Relaxed point defects in Y5GaTe5 (C2/m)

Each is one defect in a periodic cell, named by the atoms that it adds and removes. Nearby atoms may have rearranged, and its site needn't be the most stable one. Unless it was free, the lattice is the bulk crystal's, which may come from another functional.

One interstitial H atom (Ga3HTe15Y15), relaxed in r2SCAN+rVV10 with the lattice free:
34
Lattice="2.7464 0.0108 -8.132 -6.8545 9.1507 -0.0142 0.0081 18.3076 -0.0212" pbc="T T T"
Y -4.081 9.166 -8.139
Ga -4.069 12.218 -8.126
Y -4.078 15.2 -8.104
Y -4.069 21.389 -8.128
Ga -4.065 24.43 -8.141
H -4.459 19.262 -6.954
Y 0.204 3.08 -6.808
Y 0.239 9.185 -6.828
Y 0.21 15.285 -6.821
Te 0.038 6.134 -6.71
Te 0.035 12.234 -6.722
Te 0.05 18.335 -6.727
Y -2.808 18.34 -5.567
Y -2.808 12.236 -5.525
Y -2.797 24.438 -5.546
Te -2.612 9.181 -5.439
Te -2.609 15.286 -5.396
Te -2.599 21.39 -5.404
Te -5.447 12.216 -4.061
Te -5.446 18.287 -4.051
Te -5.439 24.428 -4.074
Te -1.365 18.33 -2.774
Te -1.408 6.134 -2.707
Y -1.288 9.186 -2.658
Te -1.409 12.229 -2.721
Y -1.234 3.076 -2.569
Y -1.229 15.276 -2.589
Te -4.076 9.173 -1.391
Te -4.086 15.285 -1.398
Te -4.078 21.376 -1.415
Y -4.235 12.224 -1.309
Y -4.137 18.336 -1.338
Y -4.227 24.427 -1.319
Ga -6.773 18.231 -0.106

One Te vacancy (Ga6Te29Y30), relaxed in r2SCAN+rVV10:
65
Lattice="13.7247 0 0.0049 9.6116 9.1522 -8.1307 -9.6116 9.1522 8.1307" pbc="T T T"
Y 13.897 9.139 -6.824
Te 20.61 9.19 -6.711
Y 17.743 9.154 -5.537
Te 17.937 6.107 -5.389
Te 11.052 9.184 -5.395
Te 18.078 12.203 -5.391
Te 8.237 6.161 -4.064
Te 15.099 9.201 -4.062
Te 12.262 6.107 -2.734
Te 5.422 9.184 -2.734
Te 12.121 12.203 -2.732
Te 5.422 15.221 -2.734
Y 12.457 3.051 -2.631
Y 5.593 6.112 -2.591
Y 12.455 9.154 -2.586
Y 12.455 15.251 -2.586
Y 5.397 12.203 -2.448
Te 9.577 3.051 -1.516
Te 2.75 6.101 -1.409
Te 9.589 9.19 -1.413
Te 2.658 12.203 -1.376
Te 9.589 15.215 -1.413
Y 2.625 3.051 -1.336
Y 9.44 6.124 -1.314
Y 2.577 9.139 -1.305
Y 2.577 15.267 -1.305
Y 9.477 12.203 -1.061
Ga 6.868 0.001 0.004
Ga 0.018 3.051 -0.005
Y 6.905 3.051 -0.013
Ga 6.868 6.1 0.004
Y 13.729 6.1 -0.005
Y 6.858 9.154 0.013
Ga 13.719 9.153 0.003
Ga 6.845 12.203 0.007
Y 13.682 12.203 0.02
Y 6.858 15.252 0.013
Ga 13.719 15.253 0.003
Y 11.11 3.051 1.068
Y 4.286 6.115 1.307
Y 11.147 9.13 1.321
Y 4.237 12.203 1.339
Y 11.147 15.276 1.321
Te 4.204 3.051 1.378
Te 10.998 6.063 1.42
Te 4.112 9.153 1.412
Te 4.112 15.253 1.412
Te 11.01 12.203 1.523
Y 1.465 3.051 2.45
Y 8.132 6.099 2.594
Y 1.27 9.142 2.594
Y 8.131 12.203 2.638
Y 1.27 15.264 2.594
Te 1.44 6.069 2.736
Te 8.325 9.147 2.741
Te 1.424 12.203 2.731
Te 5.488 6.053 4.069
Te -1.375 9.093 4.067
Te 5.488 12.203 4.069
Te 2.65 9.147 5.397
Te -4.174 12.203 5.402
Y -4.019 9.142 5.54
Te -6.861 9.153 6.721
Y -0.172 9.13 6.817
Y 4.118 9.154 8.126
